Relaxed crystal structures

Hf4N3 (R3m), relaxed in OFR2:
{"group": "R3m", "cell": {"a": 3.176, "c": 31.585}, "sites": [["Hf", "3a", 0, 0, 0], ["Hf", "3a", 0, 0, 0.1652], ["Hf", "3a", 0, 0, 0.4158], ["Hf", "3a", 0, 0, 0.5845], ["N", "3a", 0, 0, 0.2901], ["N", "3a", 0, 0, 0.789], ["N", "3a", 0, 0, 0.8763]]}
